Relaxed surfaces of Nb2Ru3Ge2 (R3m)

Miller indices refer to the conventional cell with roughly a = 4.3 Å, c = 21.0 Å. A slab's termination, or an adsorbate's site, needn't be the most stable one. Unless it was free, the lattice is the bulk crystal's, which may come from another functional.

A (0001) slab (4 Ge, 4 Nb and 6 Ru atoms), relaxed in r2SCAN with the first 6 atoms held:
14
Lattice="4.2897 0 0 -2.1449 3.715 0 0 0 27.1498" pbc="T T F"
Ge 2.145 1.238 11.113
Ru 0 2.477 11.791
Nb 0 0 12.797
Ge 0 2.477 14.352
Ru 0 0 15.353
Nb 2.145 1.238 16.067
Ge 0 0 7.622
Ru 2.145 1.238 8.484
Nb 0 2.477 9.035
Ru 0 0 10.146
Ru 0 2.477 17.128
Ge 0 0 18.167
Ru 2.145 1.238 18.743
Nb 0 2.477 19.601

A (11-20) slab (10 Ge, 10 Nb and 15 Ru atoms), relaxed in r2SCAN:
35
Lattice="7.3898 0 0 -2.4901 7.0003 0 0 0 23.3594" pbc="T T F"
Ge 0.02 5.259 7.304
Ge 4.866 1.792 7.368
Nb 4.89 6.962 7.393
Ru 2.469 0.882 7.524
Ru -0.084 2.653 7.466
Nb 2.444 3.503 7.498
Ru 4.94 4.37 7.504
Nb 3.797 0.027 9.483
Ru 6.236 0.847 9.512
Ge 1.355 1.799 9.544
Nb 6.01 3.452 9.549
Ru 1.174 4.352 9.543
Ge 3.58 5.231 9.505
Ru -1.235 6.14 9.507
Ru 2.403 0.867 11.68
Ge 4.83 1.678 11.68
Ru -0.008 2.621 11.68
Nb 2.532 3.534 11.68
Ru 4.937 4.383 11.68
Ge 0.133 5.323 11.68
Nb 4.783 6.939 11.68
Ru 6.236 0.847 13.848
Ge 1.355 1.799 13.816
Nb 6.01 3.452 13.81
Ru 1.174 4.352 13.816
Nb 3.797 0.027 13.877
Ge 3.58 5.231 13.854
Ru -1.235 6.14 13.852
Ru 2.469 0.882 15.835
Ru -0.084 2.653 15.893
Nb 2.444 3.503 15.862
Ru 4.94 4.37 15.856
Ge 4.866 1.792 15.991
Nb 4.89 6.962 15.967
Ge 0.02 5.259 16.056

A (01-15) slab (8 Ge, 8 Nb and 12 Ru atoms), relaxed in r2SCAN with the first 12 atoms held:
28
Lattice="4.2897 0 0 2.1449 9.3173 0 0 0 25.0669" pbc="T T F"
Ru 4.29 3.825 10.423
Ge 2.145 2.496 10.898
Ru 4.29 0.923 11.156
Nb 4.29 8.666 11.413
Ru 2.145 7.31 11.864
Ge 4.29 5.739 12.125
Nb 4.29 2.932 12.942
Ru 2.145 1.357 13.199
Ge 4.29 0.027 13.674
Ru 4.29 7.772 13.932
Nb 2.145 6.198 14.189
Ru 4.29 4.841 14.64
Nb 4.289 7.618 7.596
Ru 2.145 6.203 7.861
Ge 4.289 4.747 7.956
Ru 2.145 3.421 8.439
Nb 4.29 1.871 8.629
Ru 2.145 0.368 9.056
Ge 2.145 8.234 9.334
Nb 2.145 5.391 10.227
Ge 2.145 3.285 14.878
Nb 2.145 0.435 15.749
Ru 2.145 8.25 15.966
Ge 4.29 6.908 16.52
Ru 2.145 5.436 16.582
Nb 4.29 3.966 17.02
Ru 2.145 2.463 17.205
Ge 4.29 1.134 17.369

A (01-18) slab (10 Ge, 10 Nb and 15 Ru atoms), relaxed in r2SCAN with the first 7 atoms held:
35
Lattice="4.2897 0 0 0 12.1085 0 0 0 23.544" pbc="T T F"
Ge 0 2.946 11.684
Nb 0 5.958 11.662
Ru 2.145 10.542 11.724
Nb 0 0.025 11.836
Ru 2.145 4.534 11.79
Ru 2.145 7.549 11.773
Ge 0 9.139 11.882
Nb 0 0.054 7.373
Ge 0 2.999 7.419
Ge 0 9.165 7.454
Ru 2.145 1.589 7.59
Ru 2.145 4.422 7.644
Ru 2.145 10.659 7.646
Nb 0 5.916 7.659
Nb 2.145 8.984 9.461
Ru 0 1.434 9.62
Ge 2.145 5.979 9.56
Ru 0 7.513 9.617
Ru 0 10.584 9.609
Ge 2.145 0.044 9.721
Nb 2.145 3.04 9.745
Nb 2.145 2.874 13.77
Ge 2.145 12.007 13.825
Ru 0 4.505 13.93
Ru 0 7.504 13.889
Ru 0 1.457 13.955
Ge 2.145 6.127 14.035
Nb 2.145 9.089 13.98
Ge 0 9.275 15.813
Ru 2.145 4.397 15.883
Ru 2.145 10.631 15.898
Ru 2.145 1.573 15.959
Nb 0 5.869 15.981
Nb 0 0.029 16.066
Ge 0 2.981 16.313
